Relaxed structures from a DFT study of these cases:
- a Ge dangling bond (backed by two Si and one Ge) with added H near the interface of SiO2 on relaxed Si0.25Ge0.75(001)
- a Ge dangling bond (backed by two Si and one Ge) near the interface of SiO2 on relaxed Si0.25Ge0.75(001)

They can include metastable forms and reference structures, such as a clean host or a free molecule. Learned potentials proposed many of the starting structures, and made any amorphous part.

A periodic cell (Ge70H5O72Si66, net moment 1 μB), relaxed in r2SCAN:
213
Lattice="11.2212 0 0 0 11.2212 0 0.0683 0.5976 30.4881" pbc="T T T"
O 10.572 5.548 0.097
O 11.129 0.305 0.342
O 3.564 11.113 0.435
Ge 6.666 1.165 0.497
Ge 1.665 7.413 0.476
O 5.366 9.291 0.453
Si 4.79 4.809 0.701
Si 6.676 6.372 0.708
Si 0.961 1.475 0.803
Si 10.073 10.361 0.815
Si 9.629 4.481 0.883
Si 5.88 8.359 1.704
Si 2.751 0.367 1.812
Ge 5.661 2.928 1.922
Ge 2.901 5.802 1.859
Ge 0.089 8.633 1.95
Ge 8.334 0.173 2.023
Ge 11.041 3.021 2.101
Ge 8.303 5.743 2.308
Ge 4.163 1.593 3.32
Ge 1.449 4.391 3.319
Ge 4.298 7.252 3.269
Ge 7.038 9.807 3.316
Ge 1.568 10.015 3.306
Ge 9.855 7.259 3.412
Ge 9.702 1.577 3.51
Ge 7.006 4.188 3.575
Ge 0.021 0.115 4.749
Si 2.817 2.991 4.749
Si 2.912 8.61 4.721
Ge 5.577 11.297 4.68
Ge 5.559 5.734 4.782
Ge 0.028 5.771 4.765
Si 8.47 8.6 4.818
Si 8.427 2.931 4.969
Ge 1.425 1.579 6.128
Ge 1.483 7.208 6.099
Ge 7.052 7.157 6.135
Si 4.213 9.962 6.143
Ge 6.989 1.484 6.171
Si 4.168 4.348 6.164
Si 9.858 4.359 6.187
Si 9.841 9.956 6.182
Ge 5.576 2.942 7.54
Ge 0.034 8.552 7.545
Ge 5.604 8.574 7.524
Ge 2.827 11.359 7.544
Ge 11.235 2.961 7.57
Ge 8.434 5.725 7.556
Ge 2.813 5.757 7.551
Ge 8.431 11.335 7.574
Ge 9.826 1.55 8.996
Ge 4.182 1.574 9.003
Ge 1.436 4.34 8.993
Ge 7.033 4.309 8.979
Ge 9.863 7.102 8.972
Ge 4.208 7.179 8.971
Ge 1.431 9.952 9.001
Ge 6.976 9.976 8.98
H 9.492 9.488 9.247
Si 8.55 8.71 10.279
Si 2.849 3.001 10.395
Si 8.461 2.955 10.38
Ge 11.227 5.695 10.418
Ge 5.618 5.755 10.367
Si 2.848 8.575 10.387
Ge 0.026 11.375 10.434
Ge 5.598 11.386 10.411
Ge 7.063 7.199 11.724
Ge 1.473 1.617 11.795
Ge 7.075 1.589 11.79
Si 9.814 4.305 11.786
Si 4.219 4.372 11.765
Ge 1.444 7.148 11.757
Si 4.222 9.954 11.76
Si 9.825 9.988 11.801
Ge 8.425 5.728 13.127
Ge 11.186 8.532 13.109
Ge 11.244 2.998 13.223
Ge 5.654 3.051 13.159
Ge 2.826 5.713 13.203
Ge 5.602 8.57 13.166
Ge 2.903 11.384 13.155
Ge 8.475 11.375 13.214
Ge 1.393 9.957 14.428
Ge 4.339 1.604 14.58
Ge 9.832 7.075 14.559
Ge 4.147 7.186 14.623
Ge 7.078 9.913 14.585
Ge 9.842 1.607 14.652
Ge 1.448 4.338 14.73
Ge 6.996 4.466 14.674
Si 8.506 8.518 15.932
Si 2.672 8.594 15.917
Si 2.883 2.868 16.049
Si 8.426 3.031 15.99
Ge 0.08 11.342 15.962
Ge 5.753 11.362 16
Ge 11.242 5.81 16.141
Ge 5.563 5.919 16.139
Ge 3.77 10.368 17.038
Si 2.039 0.855 17.131
Si 10.308 9.504 17.11
Si 7.215 1.55 17.334
Si 0.84 7.832 17.254
Si 4.265 4.297 17.384
Si 7.056 7.385 17.43
Ge 9.9 4.209 17.5
H 10.913 3.159 17.981
O 8.424 0.898 18.272
O 7.732 6.273 18.399
Si 5.554 2.669 18.543
O 3.3 5.081 18.506
O 6.486 8.55 18.458
H 3.971 10.013 18.507
O 9.886 9.927 18.651
O 1.864 0.801 18.792
O 1.033 7.712 18.905
O 4.369 1.615 18.987
Si 8.883 5.511 19.237
Si 9.007 11.08 19.371
Si 2.93 1.59 19.725
O 0.892 5.228 19.658
O 2.271 3.044 19.849
Si 2.38 4.627 19.764
O 9.947 6.625 19.771
O 6.249 3.177 19.917
Si 0.328 6.716 19.971
Si 6.651 9.162 19.952
O 7.701 10.383 20.038
O 9.97 0.617 20.455
O 8.163 4.844 20.538
O 5.207 9.693 20.496
Si 6.715 4.27 20.993
O 5.58 5.423 21.034
O 7.146 8.007 20.997
O 3.187 1 21.191
O 2.982 5.118 21.17
O 3.965 7.507 21.264
O 0.67 7.17 21.478
Si 4.224 5.974 21.705
Si 4.415 8.987 21.733
Si 10.555 11.463 21.931
O 10.043 9.948 22.148
O 3.122 9.824 22.196
O 0.944 11.447 22.179
O 6.842 3.502 22.395
Si 2.552 11.339 22.375
Si 6.933 7.983 22.607
O 5.532 8.772 22.918
O 9.9 1.239 23.016
Si 0.508 6.911 23.062
O 6.896 6.466 23.151
O 4.229 5.828 23.316
O 11.022 5.492 23.371
O 8.144 8.668 23.378
Si 9.662 9.146 23.486
O 10.757 8.007 23.721
O 3.09 0.636 23.812
O 1.936 6.999 23.796
Si 6.565 3.051 23.915
O 5.181 2.239 24.061
O 7.711 1.999 24.348
Si 9.323 1.956 24.342
O 9.839 3.464 24.336
Si 3.21 6.3 24.486
Si 10.137 4.999 24.632
Si 7.177 5.923 24.658
O 6.576 4.419 24.805
O 8.779 5.853 24.833
O 9.668 10.092 24.759
Si 4.075 1.379 24.867
O 2.788 5.003 25.336
O 3.929 7.38 25.443
O 9.814 1.23 25.706
O 3.172 2.427 25.692
O 6.526 6.992 25.702
O 4.761 11.58 25.94
O 10.981 5.137 25.996
Si 10.226 10.916 25.989
O 0.619 10.783 26.103
Si 3.21 3.87 26.397
Si 5.189 7.589 26.436
O 5.221 9.156 26.864
O 4.654 4.184 27.048
Si 4.51 10.582 27.208
O 9.58 10.291 27.338
O 2.903 10.429 27.365
Si 1.422 11.025 27.495
O 2.186 3.847 27.621
Si 10.732 5.076 27.583
O 1.326 1.377 27.811
O 5.008 6.705 27.782
O 9.227 5.581 27.929
O 10.94 3.556 28.149
Si 5.237 5.151 28.199
O 6.8 4.749 28.316
O 0.58 6.095 28.264
Si 1.176 2.867 28.388
O 5.036 11.166 28.645
Si 10.293 9.746 28.684
O 0.632 10.221 28.661
O 10.332 8.148 28.865
Si 8.069 5.425 29.044
Si 0.174 7.075 29.495
O 4.516 4.947 29.633
H 7.422 2.311 29.741
O 7.53 6.825 29.714
O 9.482 10.385 29.92
O 1.561 2.839 29.95
O 8.664 4.47 30.231
Si 5.091 11.334 30.282
H 2.738 9.034 30.437

A periodic cell (Ge70H5O72Si66, net moment 1 μB), relaxed in r2SCAN:
213
Lattice="11.2212 0 0 0 11.2212 0 0.0683 0.5976 30.4881" pbc="T T T"
O 10.595 5.553 0.092
O 11.149 0.322 0.341
O 3.583 11.133 0.423
Ge 6.688 1.177 0.492
Ge 1.685 7.424 0.471
O 5.378 9.305 0.451
Si 4.805 4.817 0.7
Si 6.687 6.384 0.705
Si 0.98 1.492 0.804
Si 10.095 10.378 0.815
Si 9.644 4.493 0.877
Si 5.893 8.372 1.702
Si 2.773 0.38 1.804
Ge 5.683 2.938 1.918
Ge 2.918 5.814 1.858
Ge 0.114 8.647 1.946
Ge 8.355 0.189 2.023
Ge 11.057 3.038 2.099
Ge 8.319 5.757 2.3
Ge 4.186 1.6 3.315
Ge 1.467 4.405 3.318
Ge 4.314 7.261 3.271
Ge 7.061 9.816 3.309
Ge 1.599 10.027 3.299
Ge 9.871 7.273 3.4
Ge 9.723 1.596 3.51
Ge 7.028 4.199 3.57
Ge 0.054 0.135 4.732
Si 2.84 3.002 4.74
Si 2.933 8.622 4.729
Ge 5.598 11.298 4.674
Ge 5.582 5.743 4.78
Ge 0.035 5.785 4.757
Si 8.492 8.61 4.811
Si 8.448 2.948 4.971
Ge 1.45 1.593 6.123
Ge 1.479 7.225 6.092
Ge 7.074 7.168 6.131
Ge 7.004 1.493 6.159
Si 4.182 4.36 6.157
Si 9.871 4.383 6.192
Si 4.248 9.964 6.152
Si 9.87 9.984 6.154
Ge 2.861 0.152 7.536
Ge 5.591 2.945 7.533
Ge 2.818 5.774 7.53
Ge 0.053 8.6 7.538
Ge 5.652 8.583 7.544
Ge 8.472 11.358 7.546
Ge 0.041 2.982 7.558
Ge 8.471 5.766 7.57
Ge 4.221 1.562 9.01
Ge 9.857 1.565 8.974
Ge 7.073 4.297 8.957
Ge 1.458 4.354 8.986
Ge 4.229 7.162 8.955
Ge 9.877 7.187 8.981
Ge 1.48 9.963 8.996
Ge 7.095 9.958 8.974
Ge 5.592 5.669 10.331
Si 8.517 8.616 10.347
Si 2.849 2.983 10.389
Si 8.485 2.953 10.37
Ge 11.238 5.729 10.391
Si 2.886 8.57 10.391
Ge 0.043 11.375 10.4
Ge 5.657 11.354 10.405
H 5.84 8.374 10.722
Ge 6.849 7.368 11.583
Si 9.833 9.973 11.74
Ge 1.444 1.632 11.791
Ge 7.083 1.6 11.782
Si 4.208 4.345 11.772
Si 9.799 4.353 11.755
Ge 1.456 7.16 11.75
Si 4.241 9.963 11.773
Ge 8.374 5.766 13.1
Ge 11.189 8.547 13.088
Ge 2.889 11.404 13.137
Ge 5.654 3.046 13.165
Ge 11.216 3.034 13.213
Ge 2.828 5.72 13.198
Ge 8.483 11.367 13.176
Ge 5.541 8.617 13.292
Ge 1.39 9.967 14.417
Ge 9.806 7.102 14.527
Ge 4.325 1.61 14.579
Ge 9.831 1.608 14.629
Ge 7.096 9.945 14.612
Ge 1.439 4.354 14.718
Ge 6.987 4.48 14.668
Ge 4.116 7.173 14.675
Si 8.506 8.534 15.94
Si 2.647 8.603 15.928
Ge 0.073 11.352 15.948
Si 2.872 2.88 16.046
Si 8.418 3.035 15.974
Ge 5.745 11.388 16.013
Ge 11.223 5.831 16.118
Ge 5.559 5.913 16.157
Ge 3.761 10.376 17.038
Si 2.028 0.865 17.125
Si 10.302 9.521 17.113
Si 7.21 1.575 17.345
Si 0.817 7.846 17.258
Si 4.256 4.298 17.392
Si 7.05 7.396 17.433
Ge 9.894 4.22 17.476
H 10.915 3.176 17.954
O 8.423 0.923 18.279
O 7.733 6.287 18.4
O 3.294 5.093 18.507
O 6.481 8.56 18.462
H 3.956 10.021 18.508
Si 5.536 2.669 18.555
O 9.881 9.95 18.651
O 1.846 0.81 18.786
O 1.015 7.707 18.905
O 4.358 1.596 18.971
Si 8.877 5.506 19.227
Si 9.002 11.1 19.374
Si 2.922 1.586 19.718
O 0.889 5.223 19.663
O 2.283 3.048 19.848
Si 2.381 4.631 19.767
O 9.94 6.61 19.784
O 6.192 3.166 19.952
Si 0.321 6.708 19.975
Si 6.647 9.176 19.955
O 7.694 10.402 20.035
O 9.965 0.63 20.462
O 8.149 4.817 20.51
O 5.203 9.705 20.5
Si 6.703 4.27 20.996
O 5.586 5.44 21.04
O 7.147 8.025 21.001
O 3.179 0.996 21.184
O 2.985 5.122 21.172
O 3.959 7.517 21.255
O 0.673 7.168 21.478
Si 4.223 5.987 21.703
Si 4.408 8.995 21.732
Si 10.549 11.472 21.936
O 10.044 9.954 22.148
O 3.113 9.828 22.2
O 0.938 11.461 22.189
O 6.855 3.519 22.405
Si 2.547 11.345 22.377
Si 6.93 7.998 22.61
O 5.523 8.776 22.919
O 9.887 1.241 23.022
Si 0.505 6.911 23.061
O 6.907 6.48 23.153
O 4.23 5.85 23.314
O 11.024 5.489 23.369
O 8.133 8.699 23.385
Si 9.659 9.153 23.485
O 10.74 7.999 23.711
O 3.093 0.647 23.809
O 1.929 7.007 23.803
Si 6.565 3.065 23.921
O 5.178 2.255 24.058
Si 9.318 1.961 24.35
O 9.841 3.466 24.343
O 7.706 2.011 24.362
Si 3.209 6.312 24.487
Si 10.139 5.002 24.633
Si 7.18 5.935 24.66
O 6.572 4.434 24.81
O 8.782 5.857 24.836
O 9.689 10.093 24.761
Si 4.078 1.389 24.865
O 2.798 5.008 25.332
O 3.927 7.391 25.446
O 9.811 1.234 25.712
O 3.176 2.433 25.697
O 6.529 7.005 25.701
O 4.771 11.589 25.933
O 10.989 5.143 25.994
Si 10.235 10.922 25.993
O 0.629 10.8 26.107
Si 3.218 3.878 26.396
Si 5.191 7.6 26.436
O 5.225 9.166 26.863
O 4.661 4.19 27.049
Si 4.521 10.596 27.205
O 9.591 10.295 27.34
O 2.914 10.452 27.369
Si 1.431 11.042 27.5
O 2.191 3.862 27.619
Si 10.742 5.092 27.581
O 1.328 1.393 27.818
O 5.011 6.713 27.78
O 9.238 5.599 27.925
O 10.948 3.575 28.156
Si 5.245 5.16 28.197
O 6.811 4.763 28.31
O 0.592 6.114 28.254
Si 1.184 2.885 28.392
O 5.057 11.179 28.639
Si 10.305 9.757 28.688
O 0.644 10.232 28.663
O 10.343 8.16 28.875
Si 8.079 5.44 29.039
Si 0.191 7.087 29.492
O 4.53 4.955 29.633
H 7.445 2.324 29.737
O 7.539 6.839 29.709
O 9.497 10.403 29.924
O 1.577 2.86 29.952
O 8.676 4.484 30.226
Si 5.111 11.348 30.276
H 2.758 9.043 30.43

A periodic cell (Ge70H5O72Si66, net moment 1 μB), relaxed in r2SCAN:
213
Lattice="11.2212 0 0 0 11.2212 0 0.0683 0.5976 30.4881" pbc="T T T"
O 10.597 5.557 0.103
O 11.146 0.322 0.348
O 3.583 11.134 0.435
Ge 6.684 1.184 0.497
Ge 1.685 7.429 0.479
O 5.382 9.309 0.459
Si 4.809 4.826 0.706
Si 6.692 6.39 0.714
Si 0.978 1.492 0.807
Si 10.09 10.378 0.818
Si 9.646 4.497 0.888
Si 5.898 8.378 1.711
Si 2.771 0.385 1.813
Ge 5.682 2.947 1.926
Ge 2.923 5.821 1.865
Ge 0.107 8.65 1.95
Ge 8.352 0.192 2.023
Ge 11.06 3.04 2.106
Ge 8.322 5.761 2.314
Ge 4.184 1.614 3.322
Ge 1.47 4.413 3.323
Ge 4.319 7.269 3.279
Ge 7.058 9.828 3.32
Ge 1.588 10.031 3.302
Ge 9.874 7.279 3.416
Ge 9.72 1.596 3.509
Ge 7.025 4.207 3.584
Ge 0.05 0.142 4.74
Ge 5.593 0.094 4.682
Si 2.925 8.629 4.724
Si 2.842 3.017 4.752
Ge 0.044 5.789 4.769
Ge 5.589 5.762 4.798
Si 8.488 8.619 4.821
Si 8.45 2.945 4.973
Ge 1.447 1.605 6.127
Ge 1.496 7.227 6.108
Si 4.225 9.983 6.138
Ge 7 1.505 6.179
Si 4.189 4.375 6.171
Si 9.872 4.379 6.187
Ge 7.08 7.188 6.161
Si 9.869 9.986 6.165
Ge 2.854 0.169 7.536
Ge 0.065 8.609 7.541
Ge 5.632 8.631 7.533
Ge 8.486 0.154 7.563
Ge 0.042 2.994 7.561
Ge 5.603 2.978 7.556
Ge 2.84 5.787 7.564
Ge 8.495 5.768 7.573
Ge 4.205 1.595 9.004
Ge 9.854 1.591 8.99
Ge 1.459 4.36 8.997
Ge 7.065 4.355 8.988
Ge 4.245 7.211 8.98
Ge 9.918 7.169 8.984
Ge 1.468 9.985 8.996
Ge 7.025 10.039 8.977
H 7.437 7.623 9.254
Si 8.325 8.464 10.287
Si 2.836 2.986 10.396
Si 8.472 2.976 10.381
Ge 0.03 5.722 10.413
Ge 5.607 5.75 10.397
Si 2.863 8.589 10.389
Ge 5.622 11.414 10.419
Ge 11.231 11.361 10.407
Si 9.767 9.929 11.694
Ge 1.451 1.6 11.793
Ge 7.084 1.614 11.797
Si 9.823 4.329 11.78
Si 4.2 4.356 11.767
Ge 1.463 7.157 11.762
Ge 7.003 7.156 11.835
Si 4.239 9.964 11.76
Ge 11.155 8.533 13.063
Ge 11.236 3 13.217
Ge 5.647 3.055 13.168
Ge 2.824 5.709 13.209
Ge 8.423 5.705 13.169
Ge 5.57 8.575 13.216
Ge 8.476 11.348 13.164
Ge 2.895 11.381 13.151
Ge 1.365 9.953 14.403
Ge 4.331 1.601 14.581
Ge 9.833 1.587 14.625
Ge 9.832 7.085 14.557
Ge 4.126 7.179 14.647
Ge 7.08 9.923 14.585
Ge 1.442 4.336 14.729
Ge 6.989 4.45 14.698
Si 8.502 8.524 15.932
Si 2.64 8.588 15.908
Si 2.877 2.868 16.049
Si 8.421 3.004 15.987
Ge 0.072 11.338 15.952
Ge 5.749 11.364 16.003
Ge 11.237 5.812 16.137
Ge 5.558 5.918 16.152
Ge 3.756 10.359 17.022
Si 2.032 0.853 17.123
Si 10.302 9.504 17.114
Si 7.212 1.544 17.346
Si 0.825 7.828 17.26
Si 4.263 4.292 17.39
Si 7.055 7.387 17.432
Ge 9.897 4.199 17.485
H 10.919 3.159 17.968
O 8.422 0.893 18.284
O 7.738 6.275 18.394
Si 5.546 2.66 18.549
O 3.299 5.076 18.512
O 6.489 8.551 18.462
H 3.953 9.993 18.49
O 9.887 9.928 18.656
O 1.855 0.796 18.785
O 1.026 7.703 18.909
O 4.361 1.598 18.973
Si 8.882 5.499 19.228
Si 9.008 11.078 19.381
Si 2.925 1.578 19.719
O 0.893 5.217 19.664
Si 2.382 4.619 19.77
O 9.946 6.607 19.775
O 2.275 3.035 19.852
O 6.216 3.163 19.938
Si 0.327 6.704 19.975
Si 6.652 9.16 19.957
O 7.704 10.38 20.05
O 9.971 0.616 20.463
O 8.155 4.822 20.519
O 5.207 9.691 20.499
Si 6.709 4.264 20.994
O 5.585 5.427 21.038
O 7.146 8.003 21
O 3.187 0.987 21.183
O 2.986 5.11 21.175
O 3.961 7.506 21.261
O 0.671 7.162 21.481
Si 4.225 5.974 21.705
Si 4.414 8.984 21.734
Si 10.558 11.463 21.939
O 3.123 9.82 22.204
O 10.05 9.947 22.155
O 0.947 11.45 22.187
O 6.852 3.508 22.401
Si 2.555 11.337 22.378
Si 6.935 7.983 22.61
O 5.53 8.765 22.919
O 9.902 1.238 23.024
Si 0.509 6.905 23.064
O 6.907 6.466 23.155
O 4.234 5.836 23.316
O 11.026 5.485 23.374
O 8.142 8.679 23.38
Si 9.664 9.144 23.49
O 10.751 7.996 23.72
O 3.097 0.642 23.81
O 1.936 6.997 23.801
Si 6.57 3.056 23.919
O 5.186 2.244 24.06
O 7.715 2.004 24.355
Si 9.327 1.956 24.351
O 9.849 3.461 24.353
Si 3.216 6.306 24.488
Si 10.144 4.998 24.64
Si 7.183 5.925 24.663
O 6.577 4.423 24.811
O 8.784 5.85 24.841
O 9.681 10.085 24.766
Si 4.082 1.383 24.867
O 2.804 5.007 25.34
O 3.933 7.39 25.443
O 9.814 1.226 25.713
O 3.183 2.431 25.698
O 6.531 6.997 25.703
O 4.771 11.584 25.938
O 10.992 5.147 26
Si 10.234 10.914 25.995
O 0.628 10.79 26.109
Si 3.224 3.874 26.402
Si 5.194 7.596 26.437
O 5.228 9.162 26.867
O 4.666 4.185 27.058
Si 4.52 10.591 27.211
O 9.59 10.289 27.343
O 2.913 10.444 27.372
Si 1.431 11.037 27.5
O 2.195 3.856 27.623
Si 10.746 5.09 27.588
O 1.33 1.388 27.816
O 5.011 6.71 27.781
O 9.241 5.598 27.934
O 10.95 3.571 28.157
Si 5.248 5.16 28.203
O 6.814 4.766 28.32
O 0.595 6.11 28.265
Si 1.185 2.879 28.393
O 5.053 11.176 28.646
Si 10.305 9.755 28.692
O 0.644 10.231 28.667
O 10.345 8.158 28.881
Si 8.082 5.442 29.049
Si 0.194 7.086 29.5
O 4.532 4.96 29.64
H 7.441 2.33 29.742
O 7.545 6.843 29.718
O 9.495 10.403 29.924
O 1.576 2.853 29.953
O 8.679 4.488 30.237
Si 5.109 11.35 30.283
H 2.755 9.052 30.438

A periodic cell (Ge70H5O72Si66, net moment 1 μB), relaxed in r2SCAN:
213
Lattice="11.2212 0 0 0 11.2212 0 0.0683 0.5976 30.4881" pbc="T T T"
O 10.576 5.561 0.105
O 11.138 0.315 0.346
O 3.574 11.121 0.438
Ge 6.676 1.171 0.5
Ge 1.672 7.422 0.481
O 5.373 9.296 0.457
Si 4.799 4.816 0.704
Si 6.682 6.377 0.716
Si 0.971 1.484 0.807
Si 10.083 10.371 0.819
Si 9.636 4.489 0.888
Si 5.885 8.365 1.711
Si 2.76 0.374 1.815
Ge 5.671 2.936 1.922
Ge 2.911 5.811 1.861
Ge 8.345 0.18 2.027
Ge 0.097 8.642 1.954
Ge 11.052 3.031 2.104
Ge 8.307 5.745 2.317
Ge 4.174 1.604 3.319
Ge 1.463 4.403 3.32
Ge 4.3 7.259 3.28
Ge 7.049 9.811 3.317
Ge 1.578 10.022 3.309
Ge 9.857 7.268 3.414
Ge 9.711 1.589 3.513
Ge 7.013 4.187 3.587
Ge 0.035 0.129 4.745
Si 2.828 3.002 4.749
Si 2.914 8.622 4.737
Ge 5.587 11.305 4.671
Ge 5.57 5.743 4.788
Ge 0.035 5.78 4.758
Si 8.472 8.602 4.827
Si 8.442 2.935 4.984
Ge 1.436 1.592 6.129
Ge 1.465 7.223 6.111
Si 4.228 9.982 6.14
Ge 7 1.473 6.177
Si 4.176 4.359 6.167
Si 9.874 4.377 6.185
Ge 7.056 7.159 6.155
Si 9.852 9.972 6.17
Ge 2.843 0.153 7.538
Ge 5.58 2.934 7.536
Ge 2.799 5.759 7.547
Ge 5.613 8.6 7.532
Ge 0.028 2.977 7.562
Ge 8.468 5.742 7.571
Ge 0.021 8.586 7.561
Ge 8.458 11.332 7.583
Ge 4.157 7.227 8.949
Ge 4.2 1.569 9.01
Ge 9.847 1.562 8.988
Ge 7.086 4.261 8.955
Ge 1.431 4.353 9.002
Ge 9.822 7.187 9.009
Ge 7.045 9.938 9.004
Ge 1.445 9.975 8.995
H 6.684 6.807 9.198
Ge 5.733 5.863 10.271
Si 8.488 2.94 10.391
Si 2.861 3.011 10.393
Ge 11.216 5.739 10.403
Si 2.832 8.599 10.401
Si 8.439 8.591 10.41
Ge 0.038 11.384 10.412
Ge 5.639 11.375 10.404
Si 4.242 4.4 11.736
Si 9.82 9.973 11.738
Ge 1.478 1.625 11.794
Ge 7.086 1.591 11.795
Si 9.823 4.327 11.78
Ge 1.444 7.158 11.762
Ge 7.059 7.211 11.836
Si 4.239 9.964 11.759
Ge 5.666 3.074 13.143
Ge 11.182 8.55 13.092
Ge 0.029 3.013 13.218
Ge 2.843 5.723 13.189
Ge 8.439 5.718 13.169
Ge 5.582 8.587 13.216
Ge 2.911 11.394 13.151
Ge 8.493 11.367 13.188
Ge 1.396 9.964 14.42
Ge 4.346 1.624 14.568
Ge 9.849 1.607 14.638
Ge 9.847 7.094 14.565
Ge 4.137 7.19 14.644
Ge 7.094 9.931 14.591
Ge 1.462 4.35 14.722
Ge 7.001 4.46 14.692
Si 8.513 8.53 15.939
Si 2.667 8.604 15.922
Si 2.892 2.88 16.045
Si 8.436 3.026 15.991
Ge 0.088 11.35 15.956
Ge 5.766 11.387 15.995
Ge 0.038 5.825 16.141
Ge 5.568 5.925 16.147
Ge 3.781 10.381 17.025
Si 2.048 0.865 17.123
Si 10.316 9.515 17.116
Si 7.224 1.561 17.345
Si 0.844 7.844 17.265
Si 4.272 4.303 17.39
Si 7.063 7.392 17.434
Ge 9.913 4.216 17.491
H 10.929 3.17 17.974
O 8.43 0.904 18.283
O 7.742 6.279 18.398
Si 5.559 2.675 18.549
O 3.305 5.084 18.512
O 6.494 8.555 18.463
H 3.987 10.028 18.495
O 9.898 9.939 18.657
O 1.869 0.808 18.784
O 1.039 7.718 18.914
O 4.373 1.618 18.982
Si 8.891 5.512 19.234
Si 9.015 11.086 19.38
Si 2.934 1.592 19.722
O 0.9 5.232 19.666
Si 2.388 4.63 19.771
O 9.953 6.625 19.774
O 2.276 3.047 19.854
O 6.24 3.178 19.932
Si 0.334 6.72 19.978
Si 6.658 9.165 19.958
O 7.711 10.386 20.046
O 9.976 0.624 20.464
O 8.168 4.84 20.53
O 5.215 9.697 20.5
Si 6.722 4.275 20.997
O 5.591 5.432 21.041
O 7.153 8.01 21.001
O 3.193 0.997 21.186
O 2.993 5.118 21.176
O 3.97 7.511 21.266
O 0.674 7.176 21.485
Si 4.232 5.979 21.709
Si 4.422 8.991 21.736
Si 10.563 11.47 21.939
O 3.129 9.828 22.202
O 10.053 9.955 22.155
O 0.952 11.455 22.185
O 6.858 3.512 22.402
Si 2.561 11.344 22.376
Si 6.941 7.988 22.611
O 5.538 8.774 22.921
O 9.91 1.246 23.024
Si 0.514 6.918 23.069
O 6.908 6.471 23.157
O 4.238 5.837 23.32
O 11.031 5.498 23.379
O 8.15 8.678 23.382
Si 9.669 9.153 23.492
O 10.762 8.012 23.728
O 3.102 0.646 23.811
O 1.943 7.007 23.801
Si 6.575 3.059 23.92
O 5.191 2.248 24.064
Si 9.332 1.963 24.349
O 9.847 3.471 24.344
O 7.719 2.005 24.355
Si 3.217 6.308 24.49
Si 10.145 5.006 24.64
Si 7.186 5.93 24.665
O 6.585 4.426 24.813
O 8.788 5.861 24.841
O 9.674 10.1 24.764
Si 4.084 1.387 24.869
O 2.795 5.01 25.339
O 3.936 7.388 25.448
O 9.823 1.238 25.713
O 3.182 2.435 25.695
O 6.534 6.999 25.707
O 4.77 11.587 25.942
O 10.99 5.144 26.003
Si 10.234 10.923 25.995
O 0.627 10.789 26.108
Si 3.218 3.877 26.4
Si 5.197 7.597 26.441
O 5.23 9.164 26.867
O 4.661 4.192 27.052
Si 4.518 10.59 27.211
O 9.588 10.298 27.343
O 2.911 10.437 27.368
Si 1.43 11.032 27.499
O 2.193 3.854 27.624
Si 10.74 5.082 27.59
O 1.334 1.384 27.815
O 5.015 6.713 27.787
O 9.235 5.588 27.935
O 10.947 3.562 28.155
Si 5.244 5.159 28.203
O 6.807 4.757 28.321
O 0.588 6.1 28.273
Si 1.184 2.874 28.393
O 5.046 11.173 28.649
Si 10.301 9.754 28.688
O 0.641 10.229 28.666
O 10.341 8.156 28.869
Si 8.076 5.433 29.05
Si 0.181 7.083 29.501
O 4.523 4.955 29.637
H 7.434 2.316 29.744
O 7.539 6.833 29.722
O 9.491 10.394 29.925
O 1.571 2.847 29.954
O 8.673 4.476 30.237
Si 5.101 11.34 30.286
H 2.744 9.044 30.442
